Relaxed surfaces of Ba3Al2O5F2 (I4/mmm)

Miller indices refer to the conventional cell with roughly a = 3.8 Å, c = 22.8 Å. A slab's termination, or an adsorbate's site, needn't be the most stable one. Unless it was free, the lattice is the bulk crystal's, which may come from another functional.

A (001) slab (2 Al, 3 Ba, 2 F and 5 O atoms), relaxed in r2SCAN:
12
Lattice="3.8364 0 0 0 3.8364 0 0 0 25.1143" pbc="T T F"
F 0 0 8.039
Ba 1.918 1.918 8.619
O 1.918 0 10.425
O 0 1.918 10.425
Al 0 0 10.731
O 0 0 12.557
Ba 1.918 1.918 12.557
Al 0 0 14.383
O 1.918 0 14.69
O 0 1.918 14.69
Ba 1.918 1.918 16.495
F 0 0 17.075
